Relaxed structures from a DFT study of SiN(C(CH3)(NCH3))(CH3) adsorbed on Ru(0001)

They can include metastable forms and reference structures, such as a clean host or a free molecule. Learned potentials proposed many of the starting structures, and made any amorphous part.

A slab (C4H9N2Ru64Si), relaxed in rev-vdW-DF2 with the first 32 atoms held:
80
Lattice="10.8425 0 0 -5.4212 9.3898 0 0 0 25" pbc="T T F"
Ru 0 1.565 6
Ru 2.711 1.565 6
Ru 5.421 1.565 6
Ru 8.132 1.565 6
Ru -1.355 3.912 6
Ru 1.355 3.912 6
Ru 4.066 3.912 6
Ru 6.777 3.912 6
Ru -2.711 6.26 6
Ru 0 6.26 6
Ru 2.711 6.26 6
Ru 5.421 6.26 6
Ru -4.066 8.607 6
Ru -1.355 8.607 6
Ru 1.355 8.607 6
Ru 4.066 8.607 6
Ru 1.355 0.783 8.138
Ru 4.066 0.783 8.138
Ru 6.777 0.783 8.138
Ru 9.487 0.783 8.138
Ru 0 3.13 8.138
Ru 2.711 3.13 8.138
Ru 5.421 3.13 8.138
Ru 8.132 3.13 8.138
Ru -1.355 5.477 8.138
Ru 1.355 5.477 8.138
Ru 4.066 5.477 8.138
Ru 6.777 5.477 8.138
Ru -2.711 7.825 8.138
Ru 0 7.825 8.138
Ru 2.711 7.825 8.138
Ru 5.421 7.825 8.138
Ru 0.011 1.561 10.27
Ru 2.721 1.56 10.269
Ru 5.424 1.562 10.267
Ru 8.137 1.558 10.282
Ru -1.359 3.904 10.257
Ru 1.362 3.913 10.267
Ru 4.073 3.914 10.264
Ru 6.789 3.907 10.261
Ru -2.704 6.252 10.269
Ru 0.008 6.263 10.268
Ru 2.717 6.259 10.264
Ru 5.434 6.259 10.26
Ru -4.062 8.602 10.277
Ru -1.347 8.599 10.276
Ru 1.358 8.607 10.275
Ru 4.07 8.606 10.277
Ru 1.349 0.802 12.323
Ru 4.067 0.824 12.32
Ru 6.786 0.814 12.32
Ru 9.497 0.788 12.329
Ru 0.002 3.126 12.327
Ru 2.715 3.139 12.329
Ru 5.421 3.132 12.332
Ru 8.133 3.097 12.335
Ru 1.375 5.454 12.326
Ru 4.066 5.481 12.332
Ru 2.732 7.82 12.319
Ru 5.391 7.837 12.325
Ru -1.235 5.414 12.367
Ru 6.672 5.443 12.39
Ru -0.002 7.84 12.4
Ru -2.709 7.908 12.398
Si -2.671 5.995 14.088
N -0.192 8.012 14.513
N -2.529 7.854 14.636
H 1.833 7.515 14.707
H 6.229 7.849 14.889
H 1.571 0.027 15.238
C 1.082 8.124 15.237
C -1.296 8.236 15.182
H 1.444 9.167 15.245
C -3.738 8.326 15.352
H 1.006 7.741 16.266
H -3.717 8.051 16.418
H 3.371 0.265 16.599
C -1.296 8.857 16.551
H -0.328 9.303 16.789
H -1.548 8.119 17.331

A slab (C4H9N2Ru64Si), relaxed in rev-vdW-DF2 with the first 32 atoms held:
80
Lattice="10.8425 0 0 -5.4212 9.3898 0 0 0 25" pbc="T T F"
Ru 0 1.565 6
Ru 2.711 1.565 6
Ru 5.421 1.565 6
Ru 8.132 1.565 6
Ru -1.355 3.912 6
Ru 1.355 3.912 6
Ru 4.066 3.912 6
Ru 6.777 3.912 6
Ru -2.711 6.26 6
Ru 0 6.26 6
Ru 2.711 6.26 6
Ru 5.421 6.26 6
Ru -4.066 8.607 6
Ru -1.355 8.607 6
Ru 1.355 8.607 6
Ru 4.066 8.607 6
Ru 1.355 0.783 8.138
Ru 4.066 0.783 8.138
Ru 6.777 0.783 8.138
Ru 9.487 0.783 8.138
Ru 0 3.13 8.138
Ru 2.711 3.13 8.138
Ru 5.421 3.13 8.138
Ru 8.132 3.13 8.138
Ru -1.355 5.477 8.138
Ru 1.355 5.477 8.138
Ru 4.066 5.477 8.138
Ru 6.777 5.477 8.138
Ru -2.711 7.825 8.138
Ru 0 7.825 8.138
Ru 2.711 7.825 8.138
Ru 5.421 7.825 8.138
Ru 5.429 1.561 10.246
Ru -0.002 1.56 10.271
Ru 2.728 1.56 10.283
Ru 8.138 1.564 10.276
Ru -1.341 3.905 10.273
Ru 1.362 3.914 10.272
Ru 4.055 3.91 10.27
Ru 6.792 3.909 10.279
Ru -2.717 6.249 10.253
Ru 5.429 6.247 10.255
Ru 0.007 6.26 10.271
Ru 2.714 6.255 10.26
Ru -4.053 8.596 10.26
Ru -1.345 8.628 10.277
Ru 1.353 8.614 10.266
Ru 4.072 8.61 10.257
Ru 6.788 0.764 12.327
Ru 9.449 0.791 12.329
Ru -0.006 3.141 12.325
Ru 8.161 3.135 12.33
Ru 5.463 3.158 12.294
Ru 6.786 5.449 12.322
Ru -1.358 5.473 12.329
Ru 1.361 5.486 12.329
Ru 4.055 5.503 12.32
Ru 0.016 7.819 12.337
Ru 2.703 7.828 12.326
Ru 1.334 0.818 12.363
Ru 2.724 3.125 12.395
Ru -2.598 7.759 12.358
Ru 5.303 7.781 12.369
Ru 4.054 0.817 12.541
N 3.587 2.197 14.135
Si -4.082 8.314 14.089
N 1.748 0.684 14.482
C 3.193 0.905 14.516
H 4.904 3.81 14.531
C 4.498 2.918 15.043
H 1.093 2.567 15.206
H -0.095 1.241 15.332
C 0.968 1.497 15.437
H 5.335 2.299 15.393
H 4.996 0.233 15.526
C 3.907 0.21 15.657
H -1.817 8.544 15.68
H 3.917 3.278 15.911
H 1.294 1.297 16.472
H 3.657 0.669 16.632

A slab (C4H9N2Ru64Si), relaxed in rev-vdW-DF2 with the first 32 atoms held:
80
Lattice="10.8425 0 0 -5.4212 9.3898 0 0 0 25" pbc="T T F"
Ru 0 1.565 6
Ru 2.711 1.565 6
Ru 5.421 1.565 6
Ru 8.132 1.565 6
Ru -1.355 3.912 6
Ru 1.355 3.912 6
Ru 4.066 3.912 6
Ru 6.777 3.912 6
Ru -2.711 6.26 6
Ru 0 6.26 6
Ru 2.711 6.26 6
Ru 5.421 6.26 6
Ru -4.066 8.607 6
Ru -1.355 8.607 6
Ru 1.355 8.607 6
Ru 4.066 8.607 6
Ru 1.355 0.783 8.138
Ru 4.066 0.783 8.138
Ru 6.777 0.783 8.138
Ru 9.487 0.783 8.138
Ru 0 3.13 8.138
Ru 2.711 3.13 8.138
Ru 5.421 3.13 8.138
Ru 8.132 3.13 8.138
Ru -1.355 5.477 8.138
Ru 1.355 5.477 8.138
Ru 4.066 5.477 8.138
Ru 6.777 5.477 8.138
Ru -2.711 7.825 8.138
Ru 0 7.825 8.138
Ru 2.711 7.825 8.138
Ru 5.421 7.825 8.138
Ru 6.797 3.909 10.238
Ru -1.338 8.588 10.241
Ru 0.004 1.565 10.267
Ru 2.71 1.58 10.269
Ru 5.429 1.562 10.266
Ru 8.127 1.564 10.272
Ru -1.338 3.912 10.28
Ru 1.369 3.896 10.286
Ru 4.058 3.908 10.27
Ru -2.705 6.255 10.256
Ru 0.007 6.25 10.284
Ru 2.714 6.255 10.27
Ru 5.424 6.258 10.272
Ru -4.062 8.608 10.271
Ru 1.354 8.611 10.273
Ru 4.066 8.605 10.267
Ru 3.953 0.69 12.323
Ru 1.343 0.769 12.334
Ru 9.473 0.782 12.335
Ru -0.024 3.1 12.328
Ru 8.16 3.143 12.331
Ru 5.439 3.266 12.339
Ru -1.369 5.484 12.327
Ru 1.357 5.484 12.329
Ru 4.086 5.507 12.33
Ru 6.78 5.473 12.325
Ru -2.705 7.82 12.326
Ru -0.002 7.806 12.334
Ru 2.708 7.833 12.336
Ru 5.416 7.83 12.329
Ru 6.824 0.745 12.422
Ru 2.748 3.117 12.498
Si 5.273 1.674 13.985
H 1.788 5.129 14.455
N 2.673 3.229 14.685
H 0.65 3.859 15.012
C 1.687 4.228 15.105
N 4.335 1.751 15.5
C 3.208 2.51 15.662
H 1.86 4.606 16.126
H 5.752 0.403 16.23
C 4.814 0.865 16.57
H 4.1 0.052 16.774
C 2.571 2.476 17.034
H 1.5 2.689 16.978
H 5.024 1.416 17.498
H 2.687 1.485 17.487
H 3.037 3.207 17.715

A slab (C4H9N2Ru64Si), relaxed in rev-vdW-DF2 with the first 32 atoms held:
80
Lattice="10.8425 0 0 -5.4212 9.3898 0 0 0 25" pbc="T T F"
Ru 0 1.565 6
Ru 2.711 1.565 6
Ru 5.421 1.565 6
Ru 8.132 1.565 6
Ru -1.355 3.912 6
Ru 1.355 3.912 6
Ru 4.066 3.912 6
Ru 6.777 3.912 6
Ru -2.711 6.26 6
Ru 0 6.26 6
Ru 2.711 6.26 6
Ru 5.421 6.26 6
Ru -4.066 8.607 6
Ru -1.355 8.607 6
Ru 1.355 8.607 6
Ru 4.066 8.607 6
Ru 1.355 0.783 8.138
Ru 4.066 0.783 8.138
Ru 6.777 0.783 8.138
Ru 9.487 0.783 8.138
Ru 0 3.13 8.138
Ru 2.711 3.13 8.138
Ru 5.421 3.13 8.138
Ru 8.132 3.13 8.138
Ru -1.355 5.477 8.138
Ru 1.355 5.477 8.138
Ru 4.066 5.477 8.138
Ru 6.777 5.477 8.138
Ru -2.711 7.825 8.138
Ru 0 7.825 8.138
Ru 2.711 7.825 8.138
Ru 5.421 7.825 8.138
Ru 2.737 1.561 10.24
Ru 5.441 6.246 10.246
Ru -0.003 1.565 10.254
Ru 5.432 1.558 10.279
Ru 8.134 1.566 10.274
Ru -1.35 3.905 10.272
Ru 1.362 3.908 10.257
Ru 4.072 3.907 10.261
Ru 6.785 3.903 10.278
Ru -2.719 6.276 10.293
Ru 0.008 6.263 10.258
Ru 2.716 6.255 10.262
Ru -4.054 8.597 10.277
Ru -1.376 8.598 10.299
Ru 1.358 8.602 10.274
Ru 4.066 8.607 10.258
Ru 4.09 0.798 12.341
Ru 6.78 0.775 12.332
Ru 9.485 0.789 12.343
Ru 1.379 0.934 12.334
Ru 0.011 3.114 12.324
Ru 2.714 3.143 12.328
Ru 5.42 3.126 12.329
Ru 8.135 3.118 12.329
Ru 6.748 5.434 12.335
Ru -1.342 5.452 12.323
Ru 1.378 5.471 12.313
Ru 4.066 5.469 12.326
Ru 0.032 7.85 12.319
Ru 2.705 7.815 12.329
Ru 5.312 7.738 12.357
Ru -2.631 7.75 12.629
Si -4.332 8.804 13.994
H -1.522 5.302 14.297
N -2.2 7.275 14.736
H -0.209 6.495 14.754
C -1.252 6.193 14.946
N -3.78 8.66 15.669
C -2.719 7.83 15.821
H -1.319 5.737 15.947
H 0.172 0.575 16.346
C 1.021 0.014 16.76
H 1.718 0.742 17.203
H -1.094 7.481 17.196
C -2.186 7.581 17.206
H -4.783 8.736 17.546
H -2.612 6.659 17.635
H -2.446 8.408 17.874

A slab (C4H9N2Ru64Si), relaxed in rev-vdW-DF2 with the first 32 atoms held:
80
Lattice="10.8425 0 0 -5.4212 9.3898 0 0 0 25" pbc="T T F"
Ru 0 1.565 6
Ru 2.711 1.565 6
Ru 5.421 1.565 6
Ru 8.132 1.565 6
Ru -1.355 3.912 6
Ru 1.355 3.912 6
Ru 4.066 3.912 6
Ru 6.777 3.912 6
Ru -2.711 6.26 6
Ru 0 6.26 6
Ru 2.711 6.26 6
Ru 5.421 6.26 6
Ru -4.066 8.607 6
Ru -1.355 8.607 6
Ru 1.355 8.607 6
Ru 4.066 8.607 6
Ru 1.355 0.783 8.138
Ru 4.066 0.783 8.138
Ru 6.777 0.783 8.138
Ru 9.487 0.783 8.138
Ru 0 3.13 8.138
Ru 2.711 3.13 8.138
Ru 5.421 3.13 8.138
Ru 8.132 3.13 8.138
Ru -1.355 5.477 8.138
Ru 1.355 5.477 8.138
Ru 4.066 5.477 8.138
Ru 6.777 5.477 8.138
Ru -2.711 7.825 8.138
Ru 0 7.825 8.138
Ru 2.711 7.825 8.138
Ru 5.421 7.825 8.138
Ru -2.709 6.248 10.25
Ru -1.351 8.602 10.239
Ru -0.003 1.569 10.281
Ru 2.725 1.559 10.264
Ru 5.41 1.556 10.277
Ru 8.144 1.571 10.271
Ru -1.34 3.918 10.289
Ru 1.358 3.899 10.268
Ru 4.074 3.905 10.263
Ru 6.787 3.9 10.268
Ru 0.016 6.26 10.277
Ru 2.723 6.264 10.262
Ru 5.43 6.252 10.268
Ru -4.067 8.614 10.253
Ru 1.382 8.601 10.261
Ru 4.075 8.601 10.277
Ru 1.344 0.805 12.321
Ru 6.827 0.822 12.316
Ru 9.49 0.775 12.333
Ru 0.003 3.098 12.343
Ru 2.741 3.102 12.325
Ru 5.423 3.134 12.334
Ru 8.141 3.13 12.335
Ru 6.741 5.443 12.318
Ru 4.08 5.476 12.328
Ru -2.751 7.788 12.336
Ru 2.748 7.837 12.337
Ru 5.422 7.813 12.32
Ru 4.049 0.722 12.419
Ru 1.447 5.393 12.371
Ru -1.421 5.485 12.408
Ru 0.036 7.94 12.407
Si 0.235 6.271 14.113
N -0.937 8.807 14.06
C -2.042 7.871 14.335
N -1.502 6.496 14.579
H 6.102 0.478 14.904
H 2.117 0.001 15.151
C -0.22 9.331 15.238
H 7.593 5.497 15.251
H -3.921 7.752 15.423
C -3.008 8.36 15.399
H -1.714 4.652 15.556
C -2.198 5.638 15.551
H 4.563 0.642 15.799
H 0.096 8.507 15.906
H -2.558 8.363 16.409
H -2.163 6.07 16.564
